Relaxed structures: amorphous Zn70Ga20In10 oxide

A learned potential made each cell by melting and quenching, and DFT then relaxed it at 0 K.

A cell of the glass, with its volume free (Ga9In5O53Zn32), relaxed in r2SCAN+rVV10:
99
Lattice="10.725 0 0 0 10.725 0 0 0 10.725" pbc="T T T"
O 10.085 7.578 0.051
O 2.103 0.363 0.185
O 7.093 3.377 0.198
O 4.706 6.783 0.337
In 0.207 1.212 0.39
O 4.377 2.604 0.544
Zn 0.741 4.685 0.582
Ga 8.402 4.611 0.685
O 7.332 6.158 0.66
O 4.781 10.305 0.705
Zn 4.01 8.564 0.755
O 7.689 9.117 0.835
Ga 8.566 7.541 1.097
O 9.064 1.414 1.401
O 0.953 2.913 1.392
In 0.972 7.995 1.39
Zn 2.845 2.785 1.716
Zn 5.894 2.874 1.797
Zn 5.661 6.079 1.944
Zn 7.887 10.694 1.9
O 1.068 6.027 2
O 0.287 9.918 2.002
Zn 2.154 10.477 2.087
Ga 4.868 0.156 2.444
O 9.054 4.354 2.383
O 2.829 8.636 2.389
O 6.394 1.194 2.57
O 3.267 1.087 2.927
Zn 9.63 2.557 2.922
O 8.794 7.307 2.922
O 5.674 4.369 2.957
O 2.675 3.85 3.494
O 5.505 7.105 3.545
Ga 1.689 5.447 3.602
Ga 9.27 5.668 3.671
Zn 10.252 10.305 3.71
O 8.215 10.107 3.8
O 5.186 9.768 3.909
Zn 3.815 8.104 3.99
In 7.091 8.317 3.975
O 0.126 1.504 4.124
Zn 1.996 2.107 4.264
Zn 4.253 4.818 4.327
Zn 7.115 0.878 4.508
O 8.206 2.5 4.458
Zn 6.887 3.914 4.529
O 0.128 5.293 4.572
O 2.935 6.372 4.671
O 7.979 5.411 4.934
O 10.675 9.058 5.125
Zn 4.17 0.078 5.31
Zn 9.595 1.946 5.693
O 3.106 9.153 5.719
O 3.084 1.661 5.821
O 5.32 4.174 5.856
O 7.822 7.958 5.899
O 5.862 0.974 5.969
Zn 0.522 4.63 6.333
Ga 1.324 9.264 6.286
Zn 9.173 9.372 6.278
Zn 8.438 6.014 6.619
O 8.541 0.473 6.706
Zn 4.693 2.482 6.665
Zn 2.449 6.646 6.658
O 0.048 2.835 6.919
O 2.369 4.713 6.944
Zn 1.714 1.7 7.237
Zn 5.153 5.54 7.191
O 0.794 10.712 7.342
Zn 4.19 8.926 7.487
O 9.979 5.558 7.607
O 1.204 7.914 7.639
Ga 6.705 0.528 7.662
Ga 7.19 8.111 7.652
O 6.031 9.471 7.697
O 4.027 7.04 7.809
O 6.842 6.322 8.046
Zn 9.785 0.688 8.238
O 8.903 8.446 8.271
O 5.442 1.822 8.432
O 3.366 10.261 8.502
Zn 10.083 3.88 8.653
Ga 2.791 4.134 8.667
O 2.615 2.348 8.817
Zn 10.334 7.055 8.849
O 4.634 4.71 8.942
In 1.526 9.651 9.214
O 7.662 0.413 9.27
O 9.876 2.198 9.478
Zn 5.552 3.261 9.731
Zn 3.186 6.64 9.658
O 1.871 5.228 9.798
Zn 6.027 6.208 9.803
O 10.39 10.314 9.826
In 3.908 0.936 9.921
Zn 8.619 9.533 9.903
O 9.789 4.871 10.307
Zn 8.15 1.839 10.391
O 2.286 8.163 10.457

A cell of the glass, with its volume free (Ga10In4O54Zn33), relaxed in r2SCAN+rVV10:
101
Lattice="10.6844 0 0 0 10.6844 0 0 0 10.6844" pbc="T T T"
O 3.347 0.097 0.259
Zn 8.861 6.67 0.547
Zn 8.602 2.31 0.738
Zn 9.52 10.245 0.812
O 6.112 10.25 0.912
Ga 6.108 3.634 1.003
O 2.356 3.659 1.039
O 0.602 0.677 1.197
Zn 0.482 4.079 1.227
Zn 0.934 8.235 1.241
O 9.684 8.396 1.254
Ga 5.778 8.528 1.289
O 7.135 7.298 1.441
O 5.032 2.177 1.502
Ga 2.35 0.241 1.751
O 5.055 5.118 1.768
O 10.038 5.593 1.787
Zn 3.048 5.3 1.894
O 7.689 3.607 1.963
O 8.538 0.794 2.059
Zn 6.55 0.926 2.21
O 2.006 6.833 2.199
Zn 3.567 2.906 2.588
O 1.936 9.361 2.564
Zn 0.273 1.558 2.931
Zn 8.587 7.987 2.926
O 10.588 3.393 3.013
Zn 6.27 6.142 3.003
O 5.022 8.284 3.005
Ga 8.931 4.459 3.054
O 2.439 1.408 3.178
Zn 0.393 6.498 3.294
Zn 3.142 7.985 3.354
O 8.138 6.129 3.596
O 2.721 4.491 3.699
O 5.451 0.39 3.765
Zn 8.578 0.358 4.056
O 10.193 8.094 4.126
O 7.703 9.283 4.192
Zn 0.87 9.455 4.242
Ga 5.861 9.357 4.292
O 10.501 0.408 4.392
O 4.661 3.072 4.495
Zn 1.024 3.857 4.681
O 5.388 6.083 4.757
O 8.922 4.048 4.931
Ga 4.08 4.809 4.941
Zn 3.016 1.668 4.998
Ga 5.697 1.696 5.056
O 7.514 1.668 5.124
O 0.388 5.657 5.059
O 2.304 8.316 5.113
Zn 9.087 5.924 5.373
Zn 9.335 8.724 5.819
O 1.517 2.383 5.906
O 5.309 8.983 6.036
Zn 10.682 1.254 6.241
Ga 8.207 3.009 6.216
Zn 6.273 7.051 6.174
O 4.392 1.123 6.353
O 3.172 5.214 6.469
In 1.53 6.68 6.474
O 8.195 7.178 6.461
Zn 3.32 9.102 6.55
O 9.662 10.393 6.86
O 6.983 3.975 7.245
O 0.06 8.029 7.242
Zn 5.658 10.521 7.24
O 9.577 2.543 7.361
O 7.125 0.963 7.765
Zn 2.918 1.507 7.838
O 2.308 10.323 7.83
Zn 4.119 5.977 7.926
O 3.034 7.658 7.916
O 5.889 6.717 8.095
O 0.783 5.572 8.182
Zn 9.203 7.402 8.248
Zn 0.512 9.581 8.306
Ga 8.54 10.615 8.336
In 10.557 3.858 8.594
Zn 7.267 5.432 8.609
In 6.286 2.69 8.681
O 7.998 8.902 8.832
O 1.594 2.518 8.901
O 5.099 10.081 9.021
Zn 6.194 8.405 9.092
O 4.348 2.119 9.229
O 8.903 5.92 9.445
Zn 1.789 6.595 9.419
In 3.258 9.17 9.521
O 9.954 0.062 9.58
O 3.321 5.389 9.674
Zn 3.024 3.474 9.908
O 6.134 4.493 10.007
Zn 0.572 1.465 10.126
O 1.391 8.367 10.059
O 6.893 1.917 10.5
O 10.095 3.109 10.525
Ga 5.092 0.799 10.55
Zn 4.946 5.954 10.604
O 4.77 7.866 10.56

A cell of the glass, with its volume free (Ga9In5O54Zn33), relaxed in r2SCAN+rVV10:
101
Lattice="10.7954 0 0 0 10.7954 0 0 0 10.7954" pbc="T T T"
O 6.154 4.887 0.077
In 5.216 0.139 0.309
O 3.498 6.497 0.309
Zn 2.014 7.863 0.38
O 3.268 9.565 0.524
In 10.486 4.288 0.722
O 0.437 8.99 0.699
Zn 2.703 2.707 0.798
O 8.794 5.575 0.758
Zn 9.851 7.434 1.025
O 0.669 6.243 1.175
Zn 0.309 0.11 1.261
Ga 6.801 8.706 1.396
O 4.061 1.427 1.61
O 9.265 0.534 1.668
In 7.098 4.991 1.955
Zn 4.44 6.337 2.032
O 6.203 7.08 1.996
O 8.535 8.459 1.997
O 6.105 10.213 2.235
Zn 3.013 10.622 2.178
O 2.183 3.959 2.462
O 7.124 2.924 2.591
Zn 8.851 2.134 2.706
O 10.261 3.489 2.689
O 1.329 0.549 2.845
Zn 5.258 2.473 2.767
Ga 1.44 5.735 2.768
O 5.205 4.73 3.018
Zn 8.92 10.182 3.154
Zn 1.136 2.473 3.254
O 3.026 6.518 3.35
Zn 7.595 7.526 3.69
O 7.904 5.644 3.812
O 3.417 9.623 3.814
Zn 3.52 4.372 3.968
Zn 5.31 9.98 3.97
Zn 9.588 4.809 4.078
O 0.274 6.114 4.095
O 4.234 2.56 4.386
O 9.013 1.157 4.458
Zn 3.254 7.912 4.619
O 8.693 8.952 4.609
Zn 6.353 4.825 4.715
Zn 1.911 10.694 4.664
O 6.113 8.258 4.878
Zn 7.265 1.8 5.066
O 1.393 1.896 5.123
O 6.266 0.216 5.41
Zn 10.327 2.116 5.588
O 2.512 4.391 5.714
Ga 3.124 2.348 5.839
O 10.071 4.06 5.792
Zn 0.767 5.314 5.833
Zn 10.121 8.55 5.842
Ga 7.255 9.464 5.849
O 7.247 3.474 5.881
O 0.875 9.69 6.007
O 5.407 5.608 6.217
O 3.2 0.423 6.266
O 3.363 7.593 6.494
Zn 5.454 7.477 6.716
Zn 3.497 5.589 6.813
O 0.216 7.052 6.813
O 8.655 9.344 7.137
Zn 4.79 10.694 7.095
Zn 1.428 0.35 7.223
O 4.436 2.621 7.218
Zn 5.816 3.946 7.19
Zn 8.786 3.671 7.27
Zn 1.789 8.284 7.368
O 6.006 9.251 7.431
O 9.83 1.918 7.516
Zn 9.145 0.271 7.767
O 1.784 2.06 8.078
Ga 10.537 6.568 8.543
O 9.649 4.976 8.583
Ga 3.5 2.185 8.72
O 7.068 3.727 8.654
O 3.82 5.345 8.66
O 1.341 9.725 8.721
O 6.598 6.872 8.782
In 7.523 8.785 8.94
O 4.035 0.389 9.154
Zn 0.33 2.411 9.271
O 1.424 6.868 9.281
In 7.911 5.474 9.62
O 9.372 7.644 9.564
O 8.867 10.45 9.579
Zn 5.057 6.344 9.831
Zn 10.451 9.352 9.763
Ga 2.459 5.409 9.888
Ga 2.447 10.546 9.975
Ga 5.976 3.194 10.106
O 4.122 3.074 10.178
O 1.485 3.943 10.405
O 9.67 2.709 10.458
O 6.26 9.189 10.516
O 6.627 1.569 10.583
O 1.479 1.125 10.764
Zn 8.506 1.201 10.753

A cell of the glass, with its volume free (Ga9In5O53Zn32), relaxed in r2SCAN+rVV10:
99
Lattice="10.732 0 0 0 10.732 0 0 0 10.732" pbc="T T T"
Zn 2.385 4.767 0.106
O 9.481 5.843 0.214
Zn 4.796 6.714 0.204
O 1.952 8.56 0.194
Ga 6.934 8.818 0.238
In 10.441 2.459 0.278
O 8.223 2.888 0.436
Zn 7.038 1.369 0.492
O 1.701 3.058 0.734
In 7.541 5.176 0.695
Ga 9.678 7.561 0.848
O 5.217 1.384 1.09
O 3.096 6.237 1.137
O 5.29 9.054 1.099
O 10.672 0.511 1.169
Zn 4.996 3.334 1.447
O 5.591 5.235 1.515
Zn 9.104 10.223 1.465
Zn 3.295 0.942 1.581
O 8.212 8.503 1.569
Zn 1.981 7.845 1.957
O 7.674 0.6 2.348
O 10.343 3.421 2.315
O 0.048 7.257 2.321
Zn 5.805 10.529 2.279
O 2.458 10.147 2.433
O 3.518 2.675 2.68
Zn 8.431 2.846 2.682
Ga 1.599 3.103 2.664
O 8.202 5.109 2.714
Zn 10.188 5.326 2.764
Zn 0.769 0.066 2.976
In 3.804 5.71 3.028
O 6.474 3.06 3.224
O 1.949 4.721 3.552
O 3.043 7.555 3.589
O 9.818 10.014 3.574
O 4.816 0.09 3.891
O 1.142 1.749 3.88
Zn 4.898 2.088 3.921
Ga 6.823 4.778 3.887
Zn 3.425 9.444 3.928
Ga 8.338 0.241 4.078
In 10.077 8.007 4.256
O 5.243 5.516 4.44
O 8.822 1.986 4.639
O 10.386 5.866 4.701
O 8.299 7.455 5.082
O 1.068 8.774 5.131
O 7.162 10.185 5.143
Ga 10.644 2.11 5.179
Ga 1.174 5.002 5.237
Zn 2.596 7.678 5.588
O 7.423 4.517 5.714
Ga 5.408 10.509 5.701
O 5.425 1.791 5.813
O 4.006 9.101 5.898
Zn 7.36 2.562 6.008
Zn 8.882 5.849 6.014
O 0.392 3.605 6.149
Zn 5.702 5.661 6.302
O 2.362 5.92 6.279
Zn 7.585 8.692 6.386
O 0.131 0.953 6.585
Zn 0.591 9.822 6.614
Zn 4.207 2.483 7.059
O 6.341 7.229 7.187
O 9.206 9.454 7.207
O 5.916 10.008 7.445
O 4.673 4.523 7.494
Zn 4.822 8.424 7.676
O 7.921 1.837 7.751
Zn 2.705 4.82 7.827
Zn 9.319 0.483 7.9
Zn 0.667 2.427 7.928
O 9.265 6.385 7.934
O 2.576 2.806 8.022
O 1.144 8.942 8.267
Zn 9.985 8.167 8.391
Zn 6.528 0.601 8.608
Zn 7.41 6.507 8.602
O 5.244 2.04 8.79
Zn 8.393 3.199 9.012
Ga 5.41 3.879 9.068
O 10.262 3.582 9.157
Zn 10.44 5.476 9.225
O 1.662 5.68 9.246
Zn 2.151 7.561 9.223
O 10.613 1.051 9.274
O 7.072 4.611 9.316
O 4.111 7.841 9.356
Zn 3.378 2.065 9.732
O 9.922 8.765 10.241
In 0.862 10.179 10.165
O 7.356 10.465 10.185
O 2.85 0.386 10.403
O 4.121 3.864 10.377
O 6.755 7.072 10.355
Zn 3.758 9.392 10.673

A cell of the glass, with its volume free (Ga10In4O54Zn33), relaxed in r2SCAN+rVV10:
101
Lattice="10.8191 0 0 0 10.8191 0 0 0 10.8191" pbc="T T T"
O 10.612 5.674 0.054
Zn 6.054 6.824 0.202
Zn 6.8 4.194 0.45
O 2.389 6.802 0.415
O 0.065 9.207 0.47
O 5.96 0.635 0.772
Ga 7.805 0.487 1.075
O 0.57 3.335 1.103
O 3.75 2.807 1.227
Zn 1.789 9.91 1.225
Zn 10.311 1.656 1.264
O 5.103 8.056 1.267
O 7.061 5.781 1.524
O 7.773 9.488 1.518
O 6.657 2.961 1.842
Ga 3.412 7.34 1.802
Ga 5.157 1.917 1.925
Zn 9.612 8.92 1.864
O 1.067 0.702 1.974
Zn 2.077 2.356 1.958
Zn 10.77 5.273 2.077
O 8.725 1.374 2.463
Ga 6.367 8.751 2.459
O 9.935 7.094 2.571
O 2.656 8.757 2.715
O 3.906 5.953 2.922
Zn 5.76 5.78 3.012
Zn 8.344 6.077 3.003
O 9.302 4.21 3.103
Ga 7.833 3.094 3.252
O 4.819 1.516 3.633
O 6.91 7.438 3.641
O 10.08 9.804 3.596
O 5.445 9.86 3.618
Zn 2.87 4.51 3.672
O 1.07 5.31 3.715
Zn 0.76 0.277 3.868
O 1.871 2.745 3.858
Ga 3.699 9.427 4.072
O 6.741 4.607 4.192
Zn 8.923 0.381 4.344
Zn 10.307 8.018 4.264
Zn 0.058 3.442 4.376
Ga 6.09 0.57 4.719
O 7.48 1.919 4.691
O 2.456 10.658 4.778
O 10.489 1.374 5.129
In 3.297 1.797 5.178
O 3.975 3.819 5.171
Zn 1.315 6.278 5.284
Zn 7.281 8.206 5.403
O 7.462 10.198 5.507
O 9.057 7.308 5.588
Ga 5.644 4.351 5.672
O 3.974 8.564 5.744
O 0.816 8.12 5.758
O 9.826 3.999 5.917
O 4.988 0.859 6.162
Zn 8.346 2.739 6.248
Zn 8.575 5.537 6.172
Zn 2.116 9.356 6.313
O 7.15 4.215 6.791
O 1.626 5.499 6.937
Zn 10.747 1.442 7.033
O 2.221 2.308 6.979
Zn 4.568 7.151 6.964
O 6.554 7.276 6.972
Zn 4.82 9.991 7.031
Zn 2.955 4.159 7.218
O 4.71 5.169 7.19
In 10.23 7.827 7.386
Zn 7.829 10.685 7.417
Zn 0.051 4.561 7.486
O 8.762 1.502 7.625
O 3.008 10.189 7.784
O 9.509 5.972 7.966
O 8.97 9.296 8.279
Ga 2.414 1.061 8.363
In 6.432 5.261 8.464
Zn 7.217 8.331 8.509
O 6.141 10.017 8.509
O 0.643 0.591 8.595
O 4.085 7.523 8.798
O 0.77 8.281 8.878
O 10.63 3.349 8.956
Zn 2.62 8.724 9.148
O 3.902 1.605 9.316
Zn 8.944 2.42 9.339
O 2.451 4.349 9.462
O 7.351 6.802 9.649
Zn 10.384 10.1 9.571
O 7.835 4.005 9.681
Zn 3.402 6.03 9.742
Zn 8.996 5.643 9.816
In 4.833 10.679 10.033
Zn 3.947 3.315 10.206
O 5.167 4.942 10.199
Ga 0.792 4.141 10.273
O 9.111 0.903 10.618
Zn 0.619 7.432 10.663
O 3.085 9.865 10.652

A cell of the glass, with its volume free (Ga9In5O54Zn33), relaxed in r2SCAN+rVV10:
101
Lattice="10.7853 0 0 0 10.7853 0 0 0 10.7853" pbc="T T T"
O 5.552 1.01 0.071
Zn 2.119 4.435 0.051
O 2.862 10.539 0.1
Zn 10.204 3.072 0.302
Zn 8.82 0.321 0.498
O 7.967 6.859 0.536
Zn 3.408 8.682 0.603
O 1.39 2.61 0.737
In 5.013 2.828 0.821
O 0.018 10.705 0.918
Ga 1.677 0.784 1.009
O 10.008 4.815 1.155
Ga 5.879 10.343 1.211
O 6.845 3.536 1.314
Ga 0.248 8.946 1.373
O 9.083 1.937 1.489
O 7.723 9.91 1.605
Zn 7.284 5.334 1.654
O 5.375 5.952 1.688
O 2.428 4.983 1.899
Zn 7.967 7.978 2.039
O 1.9 8.492 2.026
O 4.659 9.325 2.332
Zn 7.495 2.235 2.528
Zn 1.952 6.629 2.63
O 4.097 2.976 2.695
O 6.017 0.721 2.827
Zn 10.357 1.571 2.824
Zn 5.121 7.471 2.797
O 9.813 8.593 2.8
O 1.586 1.053 2.944
In 1.969 3.207 2.908
Zn 4.231 5.039 3.058
Zn 9.925 5.058 3.106
O 8.086 5.563 3.548
Zn 8.564 10.066 3.469
O 10.686 3.33 3.672
O 6.762 8.163 3.662
O 3.512 6.968 3.822
Zn 2.976 8.896 3.831
O 0.462 6.403 3.918
Zn 5.187 2.041 4.007
Ga 5.88 9.936 3.992
O 9.764 0.519 4.331
O 7.252 2.558 4.447
Ga 10.633 8.074 4.429
Zn 0.93 0.311 4.747
O 5.098 4.744 4.796
O 2.1 4.095 4.868
Zn 7.047 4.425 4.856
Zn 7.741 7.028 4.946
O 1.268 9.199 4.922
O 4.35 9.721 5.003
O 7.381 10.446 4.971
Ga 8.311 1.323 5.458
Ga 0.321 3.215 5.528
Zn 1.367 5.878 5.621
O 9.303 7.879 5.642
O 4.373 1.9 5.708
Zn 3.695 3.73 5.833
O 1.267 1.627 6.144
O 9.568 2.416 6.318
Zn 4.978 6.047 6.304
O 7.013 5.808 6.383
O 0.122 4.738 6.525
Ga 4.305 9.186 6.767
Zn 2.908 1.217 6.973
Zn 5.641 1.31 7.029
O 3.917 7.444 7.001
Zn 1.286 9.183 7.057
O 7.499 1.12 7.158
O 0.986 7.257 7.177
Zn 9.664 7.237 7.418
O 3.706 4.828 7.474
O 2.917 10.117 7.615
Zn 10.477 1.325 7.682
O 5.601 10.079 7.732
O 10.706 10.263 7.806
Zn 7.573 10.064 7.875
Ga 7.268 5.324 8.215
Zn 10.553 4.309 8.301
O 4.174 1.765 8.368
In 2.553 6.459 8.428
O 6.74 3.571 8.506
O 8.331 8.402 8.494
Zn 4.75 3.63 8.621
O 9.075 5.707 8.595
Zn 8.067 2.158 8.776
O 9.982 2.683 9.167
O 6.055 6.319 9.154
Zn 9.818 9.522 9.308
In 4.381 10.715 9.422
O 8.438 0.278 9.469
O 0.995 5.316 9.536
Zn 6.899 7.933 9.828
O 3.236 7.117 10.273
O 4.029 4.137 10.367
In 9.895 6.251 10.494
O 5.478 9.129 10.542
Zn 4.802 6.011 10.608
O 10.562 8.197 10.556
